Relaxed point defects in InScAuAgO4 (R3m)

Each is one defect in a periodic cell, named by the atoms that it adds and removes. Nearby atoms may have rearranged, and its site needn't be the most stable one. Unless it was free, the lattice is the bulk crystal's, which may come from another functional.

O in place of one Ag atom (Ag8Au9In9O37Sc9, charge -1), loosely relaxed in r2SCAN+rVV10:
72
Lattice="-4.864 -8.4246 0 4.864 -8.4246 0 -1.6213 0.9361 12.3869" pbc="T T T"
In -1.618 -14.035 0.023
In 1.624 -8.421 0.025
In 0 -5.606 0.003
In -1.617 -2.796 0.021
O 0.011 -13.095 1.082
O -1.599 -10.295 1.081
O 1.617 -10.296 1.111
O -3.234 -7.457 1.095
O -0.026 -7.493 1.062
O 3.263 -7.494 1.102
O -1.628 -4.678 1.084
O 1.62 -4.649 1.076
O -0.012 -1.876 1.121
Au 0 -13.09 3.122
Au -1.604 -10.308 3.114
Au -3.246 -7.474 3.14
Au -0.02 -7.477 3.108
Au -1.62 -4.694 3.125
Au 1.624 -4.661 3.125
Au 1.654 -10.277 3.166
Au 3.255 -7.515 3.163
Au -0.021 -1.861 3.172
O -1.609 -10.334 5.146
O -0.021 -7.465 5.137
O -0.015 -13.077 5.15
O 1.68 -10.267 5.203
O -3.243 -7.495 5.182
O 3.252 -7.529 5.211
O -1.612 -4.712 5.15
O 1.634 -4.677 5.16
O -0.023 -1.848 5.218
Sc -0.001 -14.928 6.098
Sc 1.638 -12.153 6.124
Sc -3.195 -9.393 6.107
Sc 0.021 -9.355 6.107
Sc 1.615 -6.562 6.138
Sc -0.006 -3.748 6.134
Sc -1.619 -12.173 6.21
Sc -1.624 -6.557 6.213
Sc -1.592 -0.92 6.396
O -1.599 -8.449 7.147
O -3.251 -5.593 7.147
O -1.614 -14.053 7.159
O -3.242 -11.23 7.162
O 0.011 -11.227 7.157
O 1.513 -8.387 7.167
O -4.676 -8.323 7.216
O 0.009 -5.617 7.17
O -1.63 -2.916 7.169
O -0.788 -0.407 8.231
Ag -1.64 -14.032 9.226
Ag -3.225 -11.26 9.227
Ag 0.016 -11.213 9.223
Ag -1.55 -8.439 9.211
Ag 1.564 -8.385 9.239
Ag 0.009 -5.613 9.236
Ag -3.222 -5.547 9.207
Ag -1.619 -2.859 9.238
O -1.631 -14.022 11.303
O -3.229 -11.242 11.301
O 0.007 -11.219 11.303
O -4.867 -8.411 11.317
O -1.592 -8.42 11.287
O 1.606 -8.42 11.318
O -3.234 -5.588 11.282
O 0.007 -5.611 11.317
O -1.634 -2.807 11.313
In -4.863 -10.252 12.34
In -3.267 -7.496 12.32
In 0.002 -13.101 12.374
In -1.619 -10.286 12.381
In -6.456 -7.499 12.358

O in place of one Sc atom (Ag9Au9In9O37Sc8, charge -3), loosely relaxed in r2SCAN+rVV10:
72
Lattice="-4.864 -8.4246 0 4.864 -8.4246 0 -1.6213 0.9361 12.3869" pbc="T T T"
In -1.621 -14.018 0.039
In -3.258 -11.192 0.021
In 0.012 -11.186 0.097
O -1.656 -10.225 1.048
O -3.252 -7.465 1.022
O -0.002 -7.452 1.045
O 3.249 -7.475 1.045
O -0.008 -1.814 0.999
O 0.019 -13.097 1.091
O 1.649 -10.245 1.091
O 1.597 -4.658 1.066
O -1.621 -4.649 1.05
Au -0.109 -1.87 3.038
Au -1.524 -10.28 3.078
Au 0.014 -7.457 3.113
Au 3.237 -7.468 3.109
Au -3.243 -7.407 3.086
Au -1.629 -4.655 3.126
Au 1.612 -4.662 3.118
Au 0.023 -13.089 3.155
Au 1.634 -10.256 3.178
O -1.257 -10.383 5.009
O -0.339 -1.971 4.976
O 0.031 -7.46 5.124
O 3.229 -7.452 5.117
O -3.231 -7.26 5.057
O -1.618 -4.651 5.148
O 1.636 -4.689 5.124
O 0.008 -13.068 5.168
O 1.628 -10.264 5.203
Sc -1.642 -12.062 6.096
Sc 1.632 -12.137 6.12
Sc -4.819 -6.595 6.137
Sc -1.648 -6.6 6.142
Sc 0.034 -3.651 6.086
Sc -0.046 -9.323 6.185
Sc 1.632 -6.52 6.204
Sc -1.543 -0.902 6.158
O -3.255 -10.766 6.66
O -1.583 -14.042 7.131
O -0.023 -5.609 7.127
O -0.004 -11.23 7.209
O 1.642 -8.389 7.154
O -5.074 -8.263 7.249
O -3.232 -5.575 7.17
O -1.593 -2.804 7.186
O -1.375 -8.251 7.283
O -3.23 -11.968 7.55
Ag -1.595 -14.045 9.174
Ag -0.012 -11.203 9.239
Ag -4.899 -8.366 9.219
Ag 1.62 -8.384 9.184
Ag -3.239 -5.578 9.196
Ag -0.015 -5.622 9.175
Ag -1.613 -2.788 9.21
Ag -1.564 -8.371 9.256
Ag -3.217 -11.416 9.452
O -1.632 -13.987 11.274
O -0.023 -11.186 11.321
O -4.852 -8.403 11.28
O -1.622 -8.414 11.325
O 1.607 -8.392 11.267
O -3.244 -5.576 11.274
O 0.011 -5.575 11.281
O -1.617 -2.776 11.287
O -3.225 -11.175 11.443
In -1.62 -15.873 12.323
In 0 -13.074 12.372
In 1.617 -10.263 12.365
In -0.002 -7.453 12.366
In -3.246 -7.447 12.356
In -1.625 -4.65 12.359

O in place of one Au atom (Ag9Au8In9O37Sc9, charge +1), loosely relaxed in r2SCAN+rVV10:
72
Lattice="-4.864 -8.4246 0 4.864 -8.4246 0 -1.6213 0.9361 12.3869" pbc="T T T"
In -1.614 -13.971 0.006
In -3.196 -11.14 0.038
In -0.031 -11.141 0.009
In -1.614 -8.398 0.034
O 0.021 -13.044 1.117
O -1.606 -10.224 1.055
O 1.639 -10.228 1.083
O -3.27 -7.402 1.093
O 0.037 -7.411 1.096
O 3.246 -7.423 1.084
O -1.623 -4.621 1.079
O 1.614 -4.623 1.126
O -0.014 -1.799 1.091
Au 0.105 -13.115 3.14
Au 1.619 -10.28 3.106
Au 3.244 -7.452 3.13
Au -3.333 -7.429 3.112
Au 0.092 -7.44 3.114
Au -1.626 -4.658 3.122
Au 1.522 -4.689 3.145
Au -0.007 -1.854 3.11
O -1.618 -11.381 4.049
O -1.625 -10.236 4.998
O 0.092 -13.206 5.147
O 1.621 -10.351 5.124
O -3.28 -7.509 5.13
O 0.033 -7.51 5.13
O 1.529 -4.781 5.149
O -0.003 -1.924 5.127
O 3.242 -7.507 5.166
O -1.626 -4.702 5.156
Sc -1.622 -12.203 6.002
Sc 0.036 -9.393 6.142
Sc -1.625 -6.59 6.109
Sc -1.624 -0.979 6.107
Sc -3.284 -9.392 6.151
Sc -4.868 -6.59 6.211
Sc 1.621 -6.591 6.211
Sc -3.236 -3.791 6.213
Sc -0.012 -3.79 6.204
O -1.624 -14.027 7.133
O -3.219 -11.269 7.105
O -0.029 -11.267 7.109
O -1.622 -8.493 7.076
O 1.62 -8.491 7.149
O -4.867 -8.49 7.152
O -3.218 -5.675 7.185
O -0.029 -5.674 7.176
O -1.623 -2.822 7.173
Ag -1.629 -13.976 9.205
Ag -3.22 -11.247 9.191
Ag -0.04 -11.209 9.194
Ag -4.876 -8.419 9.218
Ag -1.601 -8.424 9.168
Ag 1.619 -8.436 9.214
Ag -3.223 -5.64 9.249
Ag -0.006 -5.602 9.235
Ag -1.598 -2.772 9.243
O -1.592 -8.336 11.246
O -1.625 -13.964 11.283
O -3.241 -11.207 11.273
O -0.018 -11.154 11.286
O 1.627 -8.364 11.281
O -4.883 -8.338 11.278
O -3.234 -5.582 11.322
O 0.012 -5.539 11.303
O -1.585 -2.729 11.319
In 0.002 -13.034 12.349
In -1.622 -15.845 12.357
In 1.625 -10.236 12.362
In 0.008 -7.426 12.352
In -1.616 -4.612 12.368

O in place of one Au atom (Ag9Au8In9O37Sc9, charge -1), loosely relaxed in r2SCAN+rVV10:
72
Lattice="-4.864 -8.4246 0 4.864 -8.4246 0 -1.6213 0.9361 12.3869" pbc="T T T"
In -3.214 -11.217 0.016
In -0.043 -11.214 0.021
In 3.229 -11.236 0.015
In -1.627 -8.468 0.025
In 1.607 -8.429 0.038
O -0.008 -13.128 1.04
O -1.632 -10.303 1.039
O -3.262 -7.475 1.045
O 1.614 -10.305 1.108
O -0.012 -7.482 1.101
O 3.25 -7.477 1.07
O -1.64 -4.695 1.068
O 1.62 -4.703 1.05
O -0.014 -1.864 1.062
Au 0.021 -13.111 3.081
Au -3.236 -7.454 3.084
Au 3.252 -7.476 3.13
Au 1.579 -4.764 3.092
Au -1.625 -4.68 3.122
Au -0.083 -1.866 3.099
Au 1.616 -10.279 3.16
Au 0.011 -7.491 3.157
O -2.437 -10.79 4.457
O 0.055 -13.096 5.11
O -1.309 -10.116 5.09
O -3.205 -7.454 5.111
O 1.573 -4.771 5.129
O -0.097 -1.874 5.133
O 1.657 -10.258 5.199
O 0.058 -7.486 5.197
O 3.267 -7.482 5.174
O -1.599 -4.667 5.157
Sc -1.615 -12.114 5.939
Sc -3.186 -9.395 5.938
Sc -1.587 -6.553 6.137
Sc -4.83 -6.539 6.147
Sc -3.221 -3.725 6.148
Sc 0.025 -3.736 6.136
Sc 1.659 -6.53 6.178
Sc -1.579 -0.925 6.181
Sc 0.084 -9.32 6.297
O -1.579 -13.969 7.103
O -3.179 -11.201 7.069
O -4.775 -8.431 7.106
O 0.023 -11.253 7.163
O -1.621 -8.402 7.154
O 1.679 -8.392 7.232
O -3.215 -5.608 7.152
O 0.014 -5.597 7.176
O -1.592 -2.814 7.187
Ag -3.203 -11.221 9.143
Ag -1.597 -13.986 9.164
Ag -0.009 -11.246 9.218
Ag -4.819 -8.42 9.17
Ag -1.622 -8.394 9.208
Ag -3.227 -5.626 9.213
Ag -0.005 -5.615 9.225
Ag -1.602 -2.808 9.243
Ag 1.63 -8.411 9.274
O -1.629 -14.046 11.24
O -3.248 -11.258 11.224
O -4.893 -8.412 11.241
O -0.02 -11.212 11.295
O -1.594 -8.405 11.274
O 1.598 -8.426 11.322
O -3.24 -5.643 11.289
O -0.014 -5.638 11.291
O -1.619 -2.8 11.313
In -0.008 -13.107 12.338
In 1.615 -4.682 12.338
In 3.239 -7.487 12.356
In -1.63 -4.69 12.38

O in place of one In atom (Ag9Au9In8O37Sc9, charge -3), loosely relaxed in r2SCAN+rVV10:
72
Lattice="-4.864 -8.4246 0 4.864 -8.4246 0 -1.6213 0.9361 12.3869" pbc="T T T"
In 1.575 -14.112 0.006
In -0.012 -5.633 0.036
O 3.564 -7.854 0.551
O -0.023 -7.563 1.011
O 1.635 -4.662 1.028
O -0.053 -13.129 1.104
O -1.617 -10.331 1.095
O 1.578 -10.291 1.087
O -1.647 -4.675 1.076
O -3.128 -7.408 1.175
O -0.014 -2.032 1.154
O 2.656 -7.084 1.501
Au 0.016 -13.132 3.139
Au -1.588 -10.315 3.116
Au 1.646 -10.289 3.117
Au -0.006 -7.534 3.052
Au -1.598 -4.676 3.108
Au 1.645 -4.632 3.069
Au 0.011 -1.921 3.134
Au -3.187 -7.45 3.158
Au 3.154 -7.374 3.358
O 0.056 -7.501 5.112
O 1.691 -4.664 5.127
O 0.093 -13.141 5.19
O -1.549 -10.307 5.156
O 1.719 -10.32 5.167
O -3.194 -7.486 5.209
O -1.547 -4.687 5.158
O 0.07 -1.875 5.188
O 3.421 -7.532 5.316
Sc -1.54 -12.177 6.13
Sc -3.165 -9.369 6.143
Sc 0.078 -9.371 6.118
Sc -1.538 -6.567 6.119
Sc 1.703 -6.562 6.069
Sc -3.165 -3.757 6.145
Sc 0.084 -3.757 6.139
Sc -1.53 -0.97 6.207
Sc -4.76 -6.563 6.278
O -1.581 -14.031 7.116
O -3.161 -11.25 7.147
O 0.075 -11.238 7.149
O -1.528 -8.434 7.137
O 1.678 -8.42 7.08
O 0.098 -5.645 7.118
O -4.752 -8.47 7.203
O -3.121 -5.609 7.188
O -1.54 -2.848 7.169
Ag -1.565 -13.898 9.149
Ag 1.548 -8.548 9.105
Ag -3.204 -11.227 9.226
Ag -4.76 -8.492 9.247
Ag -1.613 -8.465 9.215
Ag 0.027 -5.624 9.187
Ag -1.597 -2.84 9.233
Ag 0.03 -11.236 9.254
Ag -3.186 -5.607 9.251
O -1.577 -13.779 11.119
O 1.322 -8.67 11.053
O -4.808 -8.5 11.234
O -0.051 -5.609 11.244
O 0 -11.263 11.336
O -3.281 -11.231 11.286
O -1.711 -8.455 11.275
O -3.23 -5.617 11.292
O -1.645 -2.858 11.276
In 0.008 -7.543 12.237
In 1.659 -4.759 12.274
In -1.639 -10.328 12.368
In 1.647 -10.23 12.385
In -3.375 -7.51 12.379
In -0.062 -1.819 12.37

Ag in place of one O atom (Ag10Au9In9O35Sc9, charge +1), loosely relaxed in r2SCAN+rVV10:
72
Lattice="-4.864 -8.4246 0 4.864 -8.4246 0 -1.6213 0.9361 12.3869" pbc="T T T"
In -1.627 -13.978 0.05
In 0.013 -11.199 0.02
In 3.25 -11.2 0.013
In 1.633 -13.978 0.05
In 0.033 -5.553 0.057
In -1.525 -8.367 0.249
In 4.801 -8.371 0.175
O 1.636 -4.525 1.033
O 0.072 -1.871 1.031
O 0.009 -13.063 1.112
O -1.675 -10.306 1.052
O 1.634 -10.247 1.084
O -3.24 -7.449 1.132
O 3.197 -7.42 1.129
O -1.608 -4.637 1.11
O 0.091 -7.408 1.159
Au -1.653 -10.326 3.121
Au 1.613 -10.278 3.136
Au 1.625 -4.618 3.099
Au 0.041 -1.913 3.096
Au 0.002 -13.111 3.162
Au -3.252 -7.462 3.189
Au 0.039 -7.462 3.205
Au 3.216 -7.452 3.175
Au -1.623 -4.682 3.158
O 1.611 -4.731 5.144
O -0.007 -1.928 5.133
O -0.006 -13.173 5.19
O -1.608 -10.322 5.158
O 1.583 -10.328 5.166
O -3.249 -7.49 5.212
O -0.02 -7.526 5.226
O 3.241 -7.49 5.196
O -1.636 -4.741 5.185
Sc -1.628 -12.207 6.117
Sc 1.605 -12.207 6.136
Sc -3.252 -9.391 6.115
Sc 3.232 -9.391 6.096
Sc -0.009 -3.79 6.132
Sc -0.011 -9.401 6.219
Sc -1.63 -6.591 6.219
Sc 1.609 -6.587 6.182
Sc -4.873 -6.599 6.253
O -3.244 -11.283 7.148
O -4.877 -8.496 7.134
O -1.648 -14.056 7.204
O -0.015 -11.285 7.184
O -1.654 -8.478 7.208
O 1.638 -8.469 7.186
O -3.244 -5.63 7.225
O 0 -5.635 7.202
O -1.637 -2.85 7.151
Ag -4.904 -9.481 9.055
Ag -3.043 -11.423 9.188
Ag -0.005 -11.238 9.236
Ag 1.699 -8.425 9.244
Ag -1.839 -3.011 9.191
Ag -1.709 -13.986 9.25
Ag -1.719 -8.423 9.267
Ag 0.008 -5.611 9.251
Ag -3.127 -5.548 9.264
Ag -4.802 -7.386 10.413
O -1.603 -14.013 11.344
O -3.164 -11.239 11.25
O 0.009 -11.197 11.308
O -1.659 -8.368 11.349
O 1.661 -8.377 11.326
O 0.01 -5.568 11.319
O -1.679 -2.822 11.25
O -3.233 -5.605 11.362
In -4.852 -10.206 12.133
In 0.01 -7.45 12.364

Ag in place of one O atom (Ag10Au9In9O35Sc9, charge +3), loosely relaxed in r2SCAN+rVV10:
72
Lattice="-4.864 -8.4246 0 4.864 -8.4246 0 -1.6213 0.9361 12.3869" pbc="T T T"
In -1.619 -8.41 0.018
In 0.008 -5.613 0.037
In 1.62 -2.811 0.009
In -4.864 -8.42 0.112
O 0.013 -13.17 1.118
O -1.651 -10.276 1.083
O 1.654 -10.282 1.109
O -0.004 -7.497 1.127
O 3.216 -7.487 1.146
O -1.627 -4.664 1.098
O 1.647 -4.67 1.118
O -0.031 -1.91 1.149
O -3.224 -7.428 1.159
Au -0.622 -11.021 2.856
Au -1.606 -4.657 3.123
Au 1.7 -4.613 3.145
Au -0.009 -13.457 3.173
Au 1.811 -10.141 3.159
Au -0.066 -7.561 3.153
Au 3.23 -7.513 3.168
Au -3.231 -7.207 3.189
Au -0.17 -1.983 3.177
Ag -2.557 -9.645 3.538
O -0.03 -13.194 5.198
O 1.644 -10.229 5.189
O -3.271 -7.467 5.228
O -0.017 -7.538 5.18
O 3.265 -7.501 5.193
O -1.607 -4.681 5.151
O 1.659 -4.653 5.172
O -0.012 -1.852 5.214
Sc 1.63 -12.173 6.119
Sc 1.608 -6.548 6.079
Sc -1.619 -6.537 6.197
Sc -0.006 -3.751 6.196
Sc -1.625 -0.94 6.203
Sc -1.625 -12.33 6.31
Sc 0.132 -9.278 6.334
Sc -4.864 -6.554 6.255
Sc -3.378 -9.283 6.364
O -3.171 -11.195 7.111
O -0.058 -11.206 7.056
O -1.625 -8.497 7.121
O -1.662 -14.088 7.226
O 1.651 -8.37 7.224
O -3.229 -5.584 7.188
O 0.019 -5.623 7.158
O -1.639 -2.828 7.172
O -4.907 -8.414 7.27
Ag -3.196 -11.223 9.216
Ag -0.038 -11.218 9.172
Ag -1.617 -8.455 9.221
Ag 0.002 -5.614 9.24
Ag -1.623 -2.836 9.243
Ag -1.653 -14.083 9.291
Ag -4.903 -8.405 9.333
Ag 1.647 -8.378 9.29
Ag -3.208 -5.59 9.254
O -1.621 -14.073 11.343
O -3.238 -11.244 11.294
O -0.004 -11.227 11.266
O -1.617 -8.412 11.295
O 1.646 -8.403 11.343
O -3.223 -5.613 11.319
O -0.008 -5.611 11.32
O -1.609 -2.815 11.313
O -4.89 -8.401 11.385
In -1.615 -10.297 12.33
In 1.623 -10.298 12.354
In -0.002 -7.482 12.385
In -4.853 -4.675 12.352
In 1.621 -4.69 12.382

Ag in place of one Sc atom (Ag10Au9In9O36Sc8, charge -2), relaxed in r2SCAN+rVV10:
72
Lattice="-4.864 -8.4246 0 4.864 -8.4246 0 -1.6213 0.9361 12.3869" pbc="T T T"
In 0.002 -11.24 0.042
In -1.621 -8.43 0.021
In -3.244 -5.622 0.002
O 0.005 -1.871 1.035
O -0.001 -13.124 1.085
O -1.64 -10.304 1.069
O 1.634 -10.3 1.087
O -3.255 -7.498 1.05
O 0.007 -7.488 1.069
O 3.246 -7.499 1.053
O -1.619 -4.687 1.073
O 1.619 -4.693 1.059
Au 0.007 -13.11 3.149
Au -1.561 -10.332 3.112
Au 0.011 -7.482 3.123
Au 3.244 -7.485 3.109
Au -3.243 -7.415 3.101
Au -1.621 -4.683 3.14
Au 1.626 -4.682 3.113
Au -0.064 -1.912 3.081
Au 1.626 -10.293 3.153
O -1.405 -10.401 5.092
O 0.013 -7.482 5.138
O 3.246 -7.473 5.126
O -3.23 -7.265 5.086
O 1.635 -4.679 5.129
O -0.227 -2.001 5.057
O 0.011 -13.096 5.175
O 1.621 -10.29 5.179
O -1.617 -4.678 5.17
Sc 1.633 -12.16 6.139
Sc -1.586 -0.926 6.15
Sc -1.628 -12.141 6.164
Ag -3.235 -9.359 6.23
Sc -0.018 -9.352 6.181
Sc -4.844 -6.569 6.158
Sc -1.623 -6.569 6.167
Sc 1.628 -6.547 6.159
Sc 0.023 -3.716 6.151
O -1.621 -14.039 7.147
O 1.638 -8.408 7.147
O 0.02 -5.609 7.146
O 0.022 -11.241 7.203
O -3.237 -5.596 7.193
O -1.623 -2.809 7.185
O -3.238 -11.495 7.278
O -5.104 -8.277 7.275
O -1.336 -8.253 7.303
Ag -1.626 -14.037 9.197
Ag 0.006 -11.236 9.243
Ag 1.625 -8.414 9.195
Ag -3.243 -5.608 9.232
Ag 0.013 -5.617 9.198
Ag -1.626 -2.812 9.22
Ag -3.234 -11.332 9.275
Ag -4.926 -8.378 9.263
Ag -1.536 -8.374 9.284
O -1.619 -14.039 11.283
O -3.231 -11.234 11.332
O -0.006 -11.234 11.319
O -4.847 -8.431 11.315
O -1.63 -8.441 11.339
O 1.612 -8.433 11.282
O -3.243 -5.624 11.307
O 0.001 -5.625 11.288
O -1.624 -2.818 11.294
In 0 -7.498 12.385
In 3.24 -7.494 12.356
In -1.621 -4.688 12.378
In 1.623 -4.691 12.38
In -3.242 -1.877 12.383
In -0.002 -1.882 12.379

Ag in place of one In atom (Ag10Au9In8O36Sc9, charge -2), loosely relaxed in r2SCAN+rVV10:
72
Lattice="-4.864 -8.4246 0 4.864 -8.4246 0 -1.6213 0.9361 12.3869" pbc="T T T"
In -3.25 -11.207 0.005
In -1.645 -8.426 0.005
In -3.254 -5.643 0.002
In 0.003 -5.615 0.014
In -1.603 -2.782 0.002
O 0.002 -13.091 1.108
O -1.601 -10.306 1.113
O 1.61 -10.303 1.107
O 0.008 -7.494 1.076
O 3.105 -7.409 1.137
O -1.623 -4.677 1.081
O 1.633 -4.681 1.076
O -3.088 -7.404 1.154
O 0.004 -2.043 1.154
Au 0 -13.097 3.14
Au -1.617 -10.294 3.145
Au 1.614 -10.296 3.139
Au -0.003 -7.49 3.117
Au 3.187 -7.453 3.137
Au -1.623 -4.676 3.126
Au 1.622 -4.674 3.119
Au -3.184 -7.452 3.154
Au 0.002 -1.95 3.155
O 0.004 -13.099 5.178
O -1.624 -10.291 5.185
O 1.619 -10.3 5.178
O -3.243 -7.494 5.195
O -0.008 -7.49 5.163
O 3.254 -7.49 5.175
O -1.621 -4.677 5.175
O 1.619 -4.668 5.165
O 0.008 -1.869 5.195
Sc 3.245 -9.356 6.148
Sc 1.624 -6.552 6.13
Sc -0.001 -14.978 6.154
Sc -1.622 -12.167 6.158
Sc 1.622 -12.167 6.163
Sc -3.244 -9.358 6.175
Sc 0 -9.358 6.161
Sc -1.622 -6.554 6.155
Sc 0.001 -3.742 6.159
O -1.628 -14.042 7.139
O 1.623 -8.417 7.139
O -3.24 -11.239 7.176
O -0.001 -11.232 7.171
O -4.872 -8.42 7.155
O -1.614 -8.421 7.175
O -3.242 -5.614 7.165
O 0.005 -5.621 7.155
O -1.622 -2.807 7.165
Ag -1.621 -13.919 9.189
Ag -3.237 -11.231 9.25
Ag 0 -11.229 9.249
Ag -4.776 -8.474 9.2
Ag 1.531 -8.475 9.19
Ag -3.238 -5.614 9.228
Ag 0.001 -5.617 9.218
Ag -1.619 -2.81 9.227
Ag -1.617 -8.422 9.25
O -1.614 -13.826 11.2
O -4.674 -8.529 11.209
O 1.432 -8.537 11.198
O -3.244 -11.233 11.318
O 0.011 -11.238 11.319
O -1.621 -8.42 11.317
O -3.22 -5.608 11.283
O -0.015 -5.605 11.275
O -1.615 -2.826 11.282
Ag 3.247 -7.492 12.312
In -3.223 -13.13 12.379
In -1.616 -10.298 12.382
In 0.031 -7.49 12.38

Ag in place of one In atom (Ag10Au9In8O36Sc9, charge -1, atomic moments summing to 1 μB), relaxed in r2SCAN+rVV10:
72
Lattice="-4.864 -8.4246 0 4.864 -8.4246 0 -1.6213 0.9361 12.3869" pbc="T T T"
In -0.001 -11.236 0.003
In -1.636 -8.416 0.032
In -3.239 -5.635 0.044
In 0.004 -5.613 0.006
In 3.251 -5.633 0.014
O -0.008 -13.098 1.107
O -1.619 -10.311 1.101
O 1.615 -10.306 1.088
O 0.037 -7.487 1.077
O 3.186 -7.474 1.098
O 1.623 -4.666 1.081
O -1.597 -4.64 1.081
O -0.01 -1.885 1.072
O -3.067 -7.392 1.182
Au -0.008 -13.104 3.147
Au -1.623 -10.303 3.141
Au 1.618 -10.305 3.124
Au 0.022 -7.485 3.12
Au 3.234 -7.483 3.12
Au -1.603 -4.651 3.126
Au 1.623 -4.665 3.125
Au 0.001 -1.857 3.102
Au -3.168 -7.439 3.18
O 0.014 -1.87 5.148
O -0.001 -13.108 5.184
O -1.623 -10.299 5.177
O 1.619 -10.305 5.16
O -3.248 -7.486 5.209
O -0.004 -7.484 5.16
O 3.26 -7.475 5.16
O -1.619 -4.679 5.166
O 1.631 -4.672 5.164
Sc 0.002 -9.358 6.146
Sc 3.248 -9.358 6.124
Sc 1.626 -6.551 6.139
Sc 0.003 -3.741 6.145
Sc 0 -14.976 6.182
Sc -1.619 -12.168 6.17
Sc 1.624 -12.167 6.159
Sc -3.242 -9.36 6.165
Sc -1.618 -6.551 6.161
O 1.631 -8.424 7.125
O -1.629 -14.043 7.178
O -3.247 -11.235 7.171
O 0.004 -11.229 7.17
O -4.874 -8.435 7.165
O -1.612 -8.427 7.171
O -3.235 -5.607 7.177
O 0.008 -5.614 7.158
O -1.614 -2.8 7.152
Ag -1.619 -14.036 9.246
Ag -0.013 -11.251 9.239
Ag -3.244 -11.24 9.236
Ag 1.532 -8.476 9.17
Ag -4.834 -8.44 9.224
Ag -1.634 -8.428 9.241
Ag -3.236 -5.606 9.239
Ag 0.007 -5.609 9.22
Ag -1.612 -2.801 9.215
O 1.425 -8.536 11.182
O -1.61 -14.006 11.301
O -0.022 -11.275 11.309
O -3.241 -11.247 11.306
O -4.784 -8.455 11.268
O -1.657 -8.427 11.311
O -3.229 -5.605 11.299
O 0 -5.602 11.286
O -1.612 -2.814 11.281
In 1.618 -10.279 12.347
In -4.868 -10.278 12.378
In 0.015 -7.501 12.355
Ag 3.244 -7.49 12.364

Sc in place of one O atom (Ag9Au9In9O35Sc10, charge +1), loosely relaxed in r2SCAN+rVV10:
72
Lattice="-4.864 -8.4246 0 4.864 -8.4246 0 -1.6213 0.9361 12.3869" pbc="T T T"
In -0.062 -11.23 0.042
O -1.741 -10.021 0.682
O -0.161 -7.589 0.82
O -3.154 -7.559 0.921
O 3.279 -7.546 1.027
O -1.634 -4.687 1.049
O 1.62 -4.543 1.009
O 0.005 -1.858 1.009
O 0.015 -13.193 1.085
O 1.586 -10.277 1.066
In -1.177 -8.752 2.474
Au -3.431 -7.469 3.026
Au 0.062 -13.402 3.11
Au 1.619 -10.281 3.12
Au 3.218 -7.585 3.073
Au -1.632 -4.666 3.073
Au 1.627 -4.452 3.052
Au -0.003 -1.839 3.06
Au 0.445 -6.784 3.199
Au -1.143 -11.146 3.331
O -0.058 -13.202 5.129
O 1.56 -10.302 5.147
O -3.36 -7.515 5.084
O 3.194 -7.53 5.107
O -1.676 -4.695 5.083
O 1.596 -4.64 5.081
O -0.051 -1.855 5.102
O -0.074 -7.554 5.178
O -1.72 -10.301 5.315
Sc 1.563 -12.192 6.103
Sc -1.678 -6.575 6.092
Sc 1.545 -6.58 6.106
Sc -0.063 -3.748 6.099
Sc -0.074 -15.037 6.216
Sc -1.69 -12.174 6.221
Sc -3.329 -9.376 6.202
Sc -0.078 -9.385 6.192
Sc 3.192 -9.374 6.177
O -1.714 -14.083 7.139
O -1.707 -8.389 7.134
O 1.574 -8.426 7.141
O -3.286 -5.642 7.09
O -0.058 -5.611 7.094
O -1.679 -2.849 7.102
O -3.357 -11.283 7.17
O -0.015 -11.297 7.17
O -4.953 -8.454 7.252
Ag -1.622 -8.445 9.149
Ag -3.29 -5.551 9.12
Ag -1.689 -14.07 9.19
Ag -3.276 -11.277 9.215
Ag -0.048 -11.248 9.234
Ag 1.582 -8.44 9.181
Ag -0.028 -5.587 9.172
Ag -1.692 -2.834 9.159
Ag -5.098 -8.486 9.568
O -1.57 -8.464 11.169
O 1.581 -8.448 11.24
O -3.273 -5.511 11.161
O -1.697 -2.828 11.231
O -1.66 -14.017 11.253
O -3.219 -11.271 11.28
O -0.063 -11.211 11.312
O -0.015 -5.595 11.269
Sc -3.18 -7.439 11.858
In -0.038 -1.773 12.096
In -6.427 -7.531 12.174
In -0.011 -13.109 12.313
In 0.004 -7.49 12.309
In 1.586 -10.291 12.358
In -1.627 -4.658 12.355
In 1.598 -4.692 12.381
